Relaxed point defects in ZnMgO2 (Pmc21)

Each is one defect in a periodic cell, named by the atoms that it adds and removes. Nearby atoms may have rearranged, and its site needn't be the most stable one. Unless it was free, the lattice is the bulk crystal's, which may come from another functional.

Zn in place of one O atom (Mg16O31Zn17, charge -2), loosely relaxed in r2SCAN+rVV10:
64
Lattice="-6.5156 5.6012 5.1367 -6.5156 5.6012 -5.1367 -6.5156 -5.6012 5.1367" pbc="T T T"
O -8.143 4.839 -3.271
Zn -6.605 3.915 -2.503
Mg -8.161 6.631 -2.504
O -11.492 6.668 -1.102
Mg -11.263 4.717 -1.017
O -9.642 3.583 -0.921
O -8.222 0.829 -0.625
O -11.411 0.87 -0.558
O -1.557 0.965 -0.614
O -6.585 3.824 -0.517
O -8.227 6.476 -0.542
O -4.9 0.998 -0.29
Zn -9.804 1.888 0.035
Zn -6.74 1.936 -0.035
Zn -3.122 1.956 -0.029
Zn -12.97 1.918 0.082
Mg -8.335 4.62 0.131
Zn -10.004 7.213 0.131
Zn -12.906 7.367 0.079
Zn -11.18 4.959 1.467
O -6.63 1.895 1.894
O -3.19 1.91 1.915
O -4.856 -0.975 2.01
O -11.44 -0.851 2.027
O -8.135 -0.932 1.976
O -9.7 1.683 2.012
O -14.708 4.594 2.038
Mg -4.904 1.051 2.076
O -13.051 1.952 2.057
O -8.051 4.646 2.115
O -13.17 7.655 2.074
O -9.835 7.533 2.193
Zn -3.063 -2.003 2.264
Zn -6.581 -1.976 2.43
Mg -14.657 6.474 2.549
Zn -9.795 -1.756 2.608
Mg -8.073 0.882 2.648
Mg -11.425 1.026 2.592
Zn -9.729 3.585 2.596
Mg -8.191 6.533 2.572
Zn -16.3 3.686 2.703
Zn -6.454 3.679 2.662
Zn -12.894 3.932 2.742
Mg -11.574 6.905 2.876
O -6.442 -1.865 4.45
O -11.428 0.884 4.547
O -9.738 -1.769 4.59
O -8.08 0.867 4.599
O -9.72 3.705 4.639
O -6.489 3.688 4.627
O -16.342 3.603 4.684
O -13.088 3.667 4.761
Zn -13.086 1.759 5.143
Zn -9.753 1.768 5.085
Mg -11.409 4.602 5.09
Mg -8.085 4.688 5.058
Mg -11.414 -0.961 5.197
Mg -8.033 -0.99 5.221
Mg -17.922 4.608 5.211
Mg -14.735 4.586 5.162
O -9.796 1.711 7.052
O -13.037 1.753 7.132
O -11.379 -0.966 7.155
Mg -11.41 0.891 7.753

Zn in place of one O atom (Mg16O31Zn17, charge -4), loosely relaxed in r2SCAN+rVV10:
64
Lattice="-6.5156 5.6012 5.1367 -6.5156 5.6012 -5.1367 -6.5156 -5.6012 5.1367" pbc="T T T"
O -8.256 4.63 -3.141
Zn -6.517 3.898 -2.571
Mg -8.374 6.437 -2.374
O -6.523 3.699 -0.58
O -8.261 1.038 -0.503
O -4.807 1.037 -0.511
O -9.878 3.686 -0.526
O -11.482 6.456 -0.536
O -8.335 6.374 -0.391
Mg -8.199 4.477 0.007
Zn -9.897 7.508 -0.023
Zn -6.537 1.817 0.051
Zn -2.975 1.801 0.13
Mg -11.508 4.559 0.11
Zn -13.024 7.473 0.136
Zn -10.113 1.823 0.165
Zn -12.954 1.923 1.844
O -4.871 -0.895 1.936
O -8.149 4.534 1.932
O -9.787 7.502 1.927
O -11.279 -1 2.007
O -8.162 -0.906 1.952
O -6.499 1.833 2.028
O -9.573 1.802 2.131
O -3.407 1.813 2.103
O -14.749 4.906 2.056
O -11.354 4.9 2.056
O -13.041 7.546 2.108
Mg -8.145 6.486 2.152
Zn -6.51 -1.943 2.31
Zn -9.666 -1.924 2.647
Zn -3.355 -1.889 2.643
Zn -16.231 3.712 2.592
Zn -9.863 3.7 2.574
Zn -6.531 3.708 2.643
Mg -8.016 0.873 2.668
Mg -4.967 0.885 2.655
Zn -13.062 3.984 2.737
Mg -14.723 6.722 2.687
Mg -11.363 6.715 2.678
Mg -11.088 0.786 2.808
O -17.875 6.43 4.096
O -8.209 6.431 4.109
O -6.525 -1.779 4.272
Zn -13.009 1.891 4.534
O -9.676 -1.927 4.617
O -8.054 0.853 4.612
O -6.519 3.741 4.633
O -16.355 3.787 4.582
O -9.722 3.789 4.572
Zn -6.531 -3.798 4.749
O -13.046 4.024 4.735
O -11.186 0.749 4.786
Zn -9.634 1.915 5.117
Mg -11.32 4.748 5.135
Mg -8.111 4.775 5.142
Mg -11.36 -1.147 5.158
Mg -17.963 4.787 5.152
Mg -14.765 4.755 5.153
Mg -8.051 -1.04 5.251
O -13.033 1.835 6.778
O -11.419 -1.076 7.078
O -9.765 1.929 7.064
Mg -11.398 0.886 7.274

Zn in place of one O atom (Mg16O31Zn17, charge -1, atomic moments summing to 0.5 μB), loosely relaxed in r2SCAN+rVV10:
64
Lattice="-6.5156 5.6012 5.1367 -6.5156 5.6012 -5.1367 -6.5156 -5.6012 5.1367" pbc="T T T"
O -8.174 4.804 -3.227
Zn -6.595 3.916 -2.53
Mg -8.178 6.605 -2.491
O -11.46 6.678 -1.055
Mg -11.33 4.724 -1.013
O -9.712 3.622 -0.815
O -11.408 0.869 -0.565
O -8.197 0.851 -0.635
O -1.567 0.923 -0.628
O -6.567 3.806 -0.543
O -8.217 6.479 -0.529
O -4.894 0.996 -0.316
Zn -12.986 1.891 0.049
Zn -9.796 1.856 0.024
Zn -6.716 1.929 -0.011
Zn -3.098 1.935 -0.013
Mg -8.285 4.612 0.088
Zn -9.961 7.3 0.092
Zn -12.916 7.386 0.067
Zn -11.263 5.053 1.486
O -6.62 1.916 1.915
O -3.183 1.924 1.922
O -4.871 -0.963 2.044
O -11.414 -0.891 2.008
O -8.111 -0.896 1.953
O -9.719 1.724 2.001
O -13.057 1.859 2.027
O -14.602 4.586 2.043
Mg -4.898 1.078 2.127
O -8.198 4.607 2.072
O -13.142 7.643 2.062
O -9.781 7.557 2.13
Zn -3.096 -2.011 2.346
Zn -6.606 -2 2.432
Mg -14.628 6.476 2.547
Zn -9.74 -1.74 2.597
Mg -8.087 0.918 2.644
Mg -11.413 0.979 2.581
Zn -6.525 3.724 2.641
Mg -8.192 6.504 2.558
Zn -9.873 3.577 2.675
Zn -16.271 3.723 2.66
Zn -12.849 3.743 2.72
Mg -11.501 7.057 2.894
O -6.473 -1.884 4.445
O -11.413 0.873 4.541
O -9.738 -1.794 4.583
O -8.086 0.868 4.601
O -16.317 3.647 4.637
O -6.507 3.702 4.607
O -13.06 3.678 4.725
O -9.74 3.698 4.681
Zn -13.061 1.765 5.138
Zn -9.754 1.765 5.114
Mg -14.707 4.605 5.136
Mg -11.405 4.616 5.144
Mg -8.106 4.666 5.101
Mg -11.407 -0.973 5.19
Mg -8.042 -0.993 5.213
Mg -17.92 4.604 5.182
O -13.037 1.733 7.122
O -9.78 1.712 7.086
O -11.398 -0.971 7.15
Mg -11.406 0.886 7.751

Zn in place of one O atom (Mg16O31Zn17, charge -3, atomic moments summing to 0.5 μB), loosely relaxed in r2SCAN+rVV10:
64
Lattice="-6.5156 5.6012 5.1367 -6.5156 5.6012 -5.1367 -6.5156 -5.6012 5.1367" pbc="T T T"
O -8.257 4.631 -3.15
Zn -6.517 3.875 -2.588
Zn -9.866 3.713 -2.492
Mg -8.384 6.395 -2.326
O -6.522 3.714 -0.593
O -11.465 6.482 -0.574
O -8.218 0.999 -0.53
O -4.83 1 -0.535
O -9.862 3.695 -0.518
O -8.333 6.384 -0.367
Zn -6.526 1.837 0.023
Mg -8.185 4.49 0.032
Zn -9.895 7.511 0.013
Zn -9.993 1.81 0.076
Zn -3.061 1.8 0.067
Mg -11.496 4.596 0.066
Zn -13.03 7.472 0.091
Zn -12.985 1.894 1.896
O -11.283 -0.992 1.991
O -8.173 -0.888 1.964
O -4.866 -0.88 1.957
O -6.511 1.857 2
O -8.149 4.55 1.956
O -14.728 4.867 2.019
O -11.363 4.857 2.022
O -9.793 7.491 1.958
O -9.672 1.814 2.06
O -3.345 1.816 2.05
O -13.038 7.532 2.068
Mg -8.144 6.497 2.213
Zn -6.516 -1.924 2.339
Zn -9.677 -1.92 2.643
Mg -8.063 0.924 2.612
Mg -4.954 0.929 2.614
Zn -16.23 3.72 2.584
Zn -9.847 3.72 2.573
Zn -6.524 3.721 2.644
Zn -13.056 3.976 2.747
Mg -14.698 6.687 2.658
Mg -11.38 6.679 2.652
Mg -11.115 0.755 2.844
O -17.846 6.444 4.156
O -8.21 6.45 4.177
O -6.524 -1.794 4.302
O -9.693 -1.916 4.617
O -8.082 0.883 4.56
Zn -13.02 1.875 4.615
O -6.519 3.747 4.625
O -16.338 3.772 4.57
O -9.733 3.78 4.562
O -13.039 3.982 4.747
Zn -6.509 -3.799 4.785
O -11.195 0.771 4.806
Mg -17.952 4.761 5.144
Mg -8.116 4.756 5.142
Mg -11.37 -1.127 5.178
Mg -8.066 -1.001 5.2
Zn -9.639 1.924 5.154
Mg -14.749 4.726 5.164
Mg -11.328 4.727 5.156
O -13.032 1.838 6.837
O -11.41 -1.06 7.098
O -9.754 1.921 7.096
Mg -11.394 0.897 7.325

One O vacancy (Mg40O79Zn40, charge +2), loosely relaxed in r2SCAN+rVV10:
159
Lattice="13.0312 0 0 6.5156 5.6012 -10.2735 6.5156 11.2023 5.1367" pbc="T T T"
O 11.419 4.635 -8.295
O 17.9 4.635 -8.295
O 8.144 4.676 -8.305
O 14.659 4.685 -8.277
O 9.781 7.43 -8.301
O 19.541 7.43 -8.299
O 13.032 7.452 -8.266
O 16.29 7.452 -8.267
Mg 8.146 6.527 -7.705
Mg 11.428 6.482 -7.723
Mg 14.661 6.542 -7.658
Mg 17.894 6.482 -7.722
Zn 13.085 9.332 -7.707
Zn 16.237 9.33 -7.705
Zn 10.155 9.125 -7.575
Zn 19.167 9.126 -7.574
O 11.386 6.525 -5.759
O 17.934 6.526 -5.758
O 6.517 3.742 -5.72
O 9.769 3.741 -5.719
O 8.144 6.523 -5.744
O 14.659 6.504 -5.672
O 9.767 9.354 -5.729
O 13.014 9.359 -5.73
O 16.304 9.359 -5.729
O 19.55 9.354 -5.727
O 11.388 12.116 -5.726
O 14.658 12.107 -5.738
O 17.929 12.117 -5.726
O 21.175 12.106 -5.713
O 13.026 14.932 -5.715
O 16.293 14.934 -5.714
O 19.564 14.918 -5.727
O 22.787 14.918 -5.727
O 13.048 3.761 -5.642
O 16.269 3.762 -5.642
Zn 13.01 7.477 -5.153
Zn 16.308 7.477 -5.153
Mg 8.143 4.642 -5.137
Mg 4.902 4.655 -5.141
Mg 11.384 4.654 -5.141
Zn 6.525 7.437 -5.105
Zn 9.765 7.437 -5.106
Mg 14.658 10.248 -5.129
Mg 11.41 10.272 -5.088
Mg 17.908 10.273 -5.087
Mg 21.175 10.251 -5.103
Zn 13.037 13.059 -5.129
Zn 16.279 13.06 -5.131
Zn 19.519 13.071 -5.067
Zn 22.831 13.071 -5.067
Mg 14.659 15.828 -5.135
Mg 17.928 15.815 -5.128
Mg 21.176 15.839 -5.11
Mg 24.424 15.816 -5.128
Mg 14.658 4.655 -5.001
O 4.923 4.71 -3.174
O 8.146 4.699 -3.17
O 11.368 4.711 -3.174
O 12.999 7.496 -3.171
O 16.321 7.494 -3.171
O 8.143 10.288 -3.155
O 14.66 10.28 -3.164
O 16.287 13.045 -3.151
O 3.262 1.837 -3.135
O 13.027 1.836 -3.136
O 6.518 1.854 -3.136
O 9.772 1.854 -3.136
O 6.524 7.475 -3.147
O 9.766 7.475 -3.148
O 11.385 10.304 -3.142
O 17.933 10.304 -3.142
O 13.031 13.044 -3.15
O 19.553 13.062 -3.106
O 22.797 13.064 -3.105
O 14.659 4.703 -2.94
Zn 3.377 3.689 -2.622
Zn 6.543 3.73 -2.564
Zn 9.75 3.73 -2.566
Zn 12.91 3.687 -2.62
Mg 8.145 6.561 -2.557
Mg 11.393 6.575 -2.564
Mg 17.928 6.573 -2.565
Mg 14.659 6.689 -2.622
Zn 13.017 9.371 -2.552
Zn 16.302 9.369 -2.552
Mg 14.66 12.151 -2.557
Zn 13.038 14.915 -2.566
Zn 16.281 14.916 -2.565
Zn 9.769 9.345 -2.54
Zn 19.548 9.345 -2.538
Mg 21.175 12.149 -2.533
Mg 11.404 12.17 -2.534
Mg 17.913 12.17 -2.535
Zn 19.569 14.933 -2.499
Zn 22.78 14.935 -2.5
Mg 14.659 4.642 -0.73
O 1.63 0.905 -0.587
O 4.903 0.89 -0.576
O 8.147 0.898 -0.583
O 11.39 0.889 -0.577
O 3.289 3.72 -0.591
O 6.518 3.734 -0.576
O 9.773 3.735 -0.577
O 12.999 3.718 -0.59
O 4.888 6.517 -0.601
O 8.147 6.516 -0.599
O 11.404 6.518 -0.601
O 14.66 6.556 -0.628
O 9.772 9.344 -0.569
O 19.547 9.344 -0.568
O 13.027 9.355 -0.572
O 16.292 9.351 -0.573
O 11.401 12.126 -0.575
O 14.657 12.117 -0.59
O 17.914 12.125 -0.577
O 21.173 12.112 -0.571
Zn 3.27 1.835 -0.032
Zn 13.023 1.834 -0.029
Zn 6.53 1.855 0.009
Zn 9.766 1.856 0.007
Mg 8.145 4.65 -0.014
Mg 4.899 4.655 -0.019
Mg 11.391 4.656 -0.017
Zn 6.524 7.467 0.003
Zn 9.77 7.468 0.003
Zn 13.017 7.48 -0.017
Zn 16.306 7.475 -0.018
Mg 8.144 10.241 0.02
Mg 11.394 10.256 0.007
Mg 14.66 10.253 0.003
Mg 17.924 10.255 0.006
Zn 9.771 13.056 0.01
Zn 13.036 13.066 0.014
Zn 16.279 13.064 0.014
Zn 19.543 13.055 0.009
O 4.903 4.705 1.955
O 8.146 4.697 1.954
O 11.387 4.705 1.956
O 6.516 7.452 1.986
O 9.774 7.452 1.986
O 13.006 7.477 1.972
O 16.316 7.476 1.972
O 8.146 10.28 1.986
O 11.383 10.292 1.972
O 14.663 10.274 1.977
O 17.939 10.293 1.971
Mg 4.899 6.573 2.586
Mg 8.145 6.564 2.57
Mg 11.391 6.574 2.587
Zn 6.524 9.327 2.574
Zn 9.766 9.327 2.576
Zn 12.999 9.395 2.566
Zn 16.327 9.393 2.566
Mg 8.145 12.14 2.575
Mg 11.413 12.146 2.587
Mg 17.908 12.146 2.586
Mg 14.661 12.151 2.584
Mg 14.66 6.972 2.72

One interstitial Zn atom (Mg40O80Zn41, charge +2), relaxed in r2SCAN+rVV10:
161
Lattice="13.0312 0 0 6.5156 5.6012 -10.2735 6.5156 11.2023 5.1367" pbc="T T T"
O 8.123 4.722 -8.284
O 11.402 4.706 -8.333
O 14.681 4.722 -8.285
O 17.917 4.719 -8.258
O 9.761 7.467 -8.301
O 13.045 7.468 -8.299
O 16.302 7.487 -8.271
O 19.534 7.488 -8.27
Mg 8.133 6.587 -7.684
Mg 11.403 6.573 -7.733
Mg 14.673 6.586 -7.684
Zn 9.758 9.325 -7.699
Zn 13.048 9.326 -7.698
Zn 16.296 9.361 -7.673
Zn 19.539 9.364 -7.672
Mg 17.918 6.585 -7.647
O 11.402 6.541 -5.765
O 14.628 12.143 -5.769
O 21.206 12.143 -5.768
O 16.294 3.748 -5.696
O 6.507 3.75 -5.697
O 9.763 3.802 -5.748
O 13.038 3.802 -5.749
O 17.917 6.543 -5.67
O 8.13 6.552 -5.709
O 14.673 6.55 -5.709
O 9.772 9.375 -5.716
O 13.032 9.374 -5.714
O 16.298 9.377 -5.675
O 19.536 9.377 -5.674
O 11.401 12.116 -5.667
O 17.916 12.143 -5.719
O 13.026 14.957 -5.686
O 16.275 14.979 -5.741
O 19.559 14.979 -5.741
O 22.809 14.957 -5.687
Mg 8.134 4.668 -5.156
Mg 11.401 4.677 -5.159
Mg 14.668 4.667 -5.155
Zn 9.786 7.485 -5.16
Zn 13.019 7.483 -5.157
Zn 16.264 13.1 -5.179
Zn 19.568 13.1 -5.18
Mg 17.918 15.872 -5.158
Mg 4.885 4.654 -5.106
Zn 16.287 7.495 -5.104
Zn 19.547 7.495 -5.105
Mg 11.402 10.232 -5.082
Mg 14.653 10.278 -5.129
Mg 17.917 10.289 -5.085
Mg 21.181 10.278 -5.129
Zn 13.033 13.074 -5.081
Zn 22.8 13.074 -5.082
Mg 14.669 15.885 -5.101
Mg 21.166 15.884 -5.103
Mg 24.433 15.859 -5.069
O 9.787 1.831 -3.175
O 13.019 1.833 -3.173
O 3.256 1.866 -3.153
O 6.519 1.868 -3.153
O 8.161 4.655 -3.194
O 11.401 4.686 -3.19
O 14.643 4.655 -3.193
O 9.795 7.478 -3.174
O 13.011 7.477 -3.172
O 16.251 13.111 -3.202
O 19.585 13.111 -3.203
O 4.885 4.708 -3.13
O 6.537 7.463 -3.08
O 16.268 7.464 -3.08
O 8.141 10.306 -3.145
O 11.406 10.298 -3.125
O 14.667 10.308 -3.145
O 17.919 10.343 -3.069
O 13.028 13.082 -3.121
O 22.808 13.081 -3.121
Mg 17.918 12.292 -2.67
Zn 6.523 3.742 -2.576
Zn 9.792 3.718 -2.58
Zn 13.01 3.721 -2.58
Zn 16.279 3.739 -2.577
Mg 8.205 6.516 -2.648
Mg 11.403 6.548 -2.586
Mg 14.602 6.515 -2.646
Mg 17.918 6.563 -2.568
Zn 9.777 9.337 -2.565
Zn 13.035 9.336 -2.564
Zn 16.275 9.353 -2.59
Zn 19.563 9.354 -2.591
Mg 14.664 12.187 -2.56
Mg 21.172 12.186 -2.561
Zn 16.284 14.985 -2.587
Zn 19.552 14.984 -2.588
Mg 11.403 12.172 -2.544
Zn 13.027 14.962 -2.533
Zn 22.806 14.962 -2.533
O 8.282 6.429 -0.669
O 14.528 6.43 -0.667
O 17.917 12.34 -0.709
O 1.62 0.93 -0.602
O 4.888 0.938 -0.613
O 8.153 0.93 -0.603
O 11.402 0.87 -0.634
O 9.8 3.704 -0.599
O 13.004 3.704 -0.598
O 3.255 3.771 -0.587
O 6.518 3.772 -0.586
O 11.404 6.489 -0.616
O 9.75 9.344 -0.576
O 13.054 9.342 -0.575
O 11.403 12.124 -0.586
O 14.681 12.118 -0.598
O 21.153 12.118 -0.598
O 4.888 6.608 -0.538
O 16.371 9.31 -0.52
O 19.462 9.308 -0.519
Mg 17.916 10.529 -0.269
Zn 6.737 7.352 -0.222
Zn 16.071 7.355 -0.215
Zn 9.797 1.843 0.015
Zn 13.008 1.842 0.015
Zn 3.259 1.876 -0.014
Zn 6.517 1.877 -0.011
Mg 4.886 4.648 0.007
Mg 8.186 4.58 0.003
Mg 11.402 4.627 0.009
Mg 14.619 4.579 0.004
Zn 9.84 7.475 0.001
Zn 12.97 7.473 0.002
Mg 8.13 10.262 -0.002
Mg 11.402 10.257 -0.019
Mg 14.672 10.262 -0.002
Zn 9.771 13.067 0.003
Zn 13.035 13.07 0.002
Zn 16.253 13.155 -0.01
Zn 19.582 13.156 -0.008
Zn 17.923 8.402 0.931
O 17.921 10.214 1.819
O 6.426 7.498 1.915
O 16.383 7.5 1.915
O 11.403 10.304 1.947
O 4.887 4.659 1.968
O 8.143 4.709 1.967
O 11.402 4.708 1.982
O 14.663 4.71 1.967
O 9.758 7.471 1.982
O 13.048 7.471 1.984
O 8.157 10.311 1.955
O 14.649 10.311 1.956
Mg 8.124 6.572 2.547
Mg 14.684 6.573 2.548
Mg 17.919 12.131 2.545
Mg 11.403 6.57 2.581
Zn 9.796 9.358 2.558
Zn 13.011 9.36 2.558
Mg 8.149 12.186 2.572
Mg 11.404 12.175 2.556
Mg 14.656 12.187 2.571
Mg 4.888 6.431 2.691
Zn 6.627 9.416 2.674
Zn 16.185 9.422 2.672

One Mg vacancy (Mg39O80Zn40, charge -2), relaxed in r2SCAN+rVV10:
159
Lattice="13.0312 0 0 6.5156 5.6012 -10.2735 6.5156 11.2023 5.1367" pbc="T T T"
O 8.143 4.669 -8.309
O 11.395 4.669 -8.327
O 14.66 4.684 -8.349
O 17.923 4.671 -8.328
O 9.775 7.418 -8.299
O 19.546 7.42 -8.297
O 13.026 7.451 -8.316
O 16.295 7.453 -8.316
Mg 14.661 6.555 -7.754
Zn 9.791 9.308 -7.759
Zn 19.534 9.312 -7.758
Mg 8.144 6.545 -7.706
Mg 11.405 6.539 -7.727
Mg 17.915 6.541 -7.726
Zn 13.033 9.326 -7.722
Zn 16.29 9.328 -7.721
O 21.179 10.271 -7.722
O 13.037 3.74 -5.77
O 16.281 3.74 -5.771
O 11.418 6.482 -5.763
O 14.66 6.513 -5.794
O 17.902 6.486 -5.763
O 6.511 3.73 -5.728
O 9.774 3.731 -5.727
O 8.144 6.485 -5.738
O 9.851 9.28 -5.705
O 13.047 9.331 -5.735
O 16.273 9.334 -5.735
O 19.469 9.285 -5.705
O 11.417 12.103 -5.749
O 14.658 12.102 -5.748
O 17.9 12.107 -5.747
O 21.174 12.211 -5.741
O 13.039 14.925 -5.739
O 16.281 14.926 -5.737
O 19.534 14.964 -5.744
O 22.816 14.965 -5.746
Mg 21.177 10.239 -5.448
Mg 14.659 4.651 -5.183
Zn 13.037 7.447 -5.154
Zn 16.282 7.45 -5.154
Zn 19.53 13.078 -5.173
Zn 22.82 13.079 -5.179
Mg 17.905 15.845 -5.156
Mg 24.446 15.844 -5.157
Mg 21.176 15.856 -5.18
Mg 4.871 4.629 -5.149
Mg 8.142 4.625 -5.132
Mg 11.416 4.626 -5.147
Zn 6.504 7.436 -5.146
Zn 9.786 7.43 -5.143
Mg 11.422 10.23 -5.142
Mg 14.66 10.233 -5.136
Mg 17.898 10.234 -5.141
Zn 13.033 13.053 -5.144
Zn 16.282 13.054 -5.143
Mg 14.659 15.83 -5.137
O 8.144 10.269 -3.345
O 3.238 1.856 -3.21
O 6.508 1.859 -3.154
O 9.781 1.861 -3.154
O 13.051 1.856 -3.209
O 4.879 4.686 -3.199
O 8.145 4.666 -3.169
O 11.413 4.685 -3.197
O 14.662 4.689 -3.244
O 6.513 7.431 -3.154
O 9.778 7.43 -3.152
O 13.039 7.442 -3.178
O 16.283 7.443 -3.179
O 11.417 10.28 -3.175
O 14.661 10.277 -3.171
O 17.902 10.282 -3.174
O 13.038 13.048 -3.159
O 16.278 13.049 -3.158
O 19.53 13.055 -3.184
O 22.82 13.055 -3.188
Zn 9.742 9.339 -2.661
Zn 19.575 9.34 -2.661
Mg 21.175 12.12 -2.691
Zn 6.487 3.748 -2.564
Zn 9.803 3.75 -2.563
Mg 8.145 6.537 -2.577
Mg 11.416 6.541 -2.572
Mg 17.905 6.541 -2.575
Zn 13.036 9.307 -2.558
Zn 16.286 9.307 -2.557
Mg 11.403 12.145 -2.588
Mg 14.658 12.137 -2.562
Mg 17.913 12.147 -2.587
Zn 13.027 14.929 -2.572
Zn 16.288 14.93 -2.572
Zn 19.551 14.931 -2.608
Zn 22.8 14.931 -2.609
Zn 13.089 3.754 -2.514
Zn 16.237 3.754 -2.519
Mg 14.661 6.511 -2.519
O 21.171 12.104 -0.706
O 1.629 0.863 -0.621
O 4.889 0.885 -0.615
O 8.148 0.931 -0.606
O 11.403 0.884 -0.616
O 3.409 3.648 -0.642
O 12.881 3.648 -0.639
O 6.529 3.765 -0.584
O 9.762 3.766 -0.583
O 4.907 6.534 -0.607
O 8.145 6.527 -0.608
O 11.385 6.536 -0.605
O 14.662 6.721 -0.627
O 9.755 9.356 -0.647
O 13.003 9.384 -0.583
O 16.317 9.384 -0.583
O 19.563 9.356 -0.647
O 11.389 12.128 -0.626
O 14.655 12.113 -0.595
O 17.922 12.129 -0.624
Zn 3.223 1.886 -0.021
Zn 6.49 1.878 -0.037
Zn 9.808 1.88 -0.036
Zn 13.068 1.887 -0.019
Mg 4.862 4.659 -0.008
Mg 8.145 4.662 -0.002
Mg 11.428 4.661 -0.006
Zn 6.519 7.485 -0.027
Zn 9.772 7.486 -0.026
Zn 13.04 7.459 -0.009
Zn 16.285 7.456 -0.009
Mg 14.66 10.23 -0.009
Mg 8.144 10.262 -0.04
Mg 11.373 10.261 -0.029
Mg 17.947 10.262 -0.028
Zn 9.741 13.069 -0.04
Zn 13.015 13.053 0.001
Zn 16.293 13.054 0.001
Zn 19.569 13.069 -0.04
O 8.148 10.292 1.93
O 11.384 10.31 1.943
O 17.94 10.309 1.944
O 4.907 4.687 1.963
O 8.145 4.688 1.965
O 11.385 4.689 1.965
O 6.521 7.464 1.97
O 9.769 7.465 1.971
O 13.008 7.483 1.99
O 16.314 7.481 1.99
O 14.662 10.303 1.963
Mg 14.661 6.573 2.516
Zn 6.524 9.345 2.545
Zn 9.773 9.345 2.547
Zn 13.018 9.36 2.541
Zn 16.307 9.357 2.538
Mg 4.891 6.549 2.554
Mg 8.145 6.553 2.555
Mg 11.4 6.551 2.556
Mg 8.145 12.163 2.556
Mg 11.374 12.182 2.563
Mg 14.66 12.173 2.566
Mg 17.945 12.182 2.561
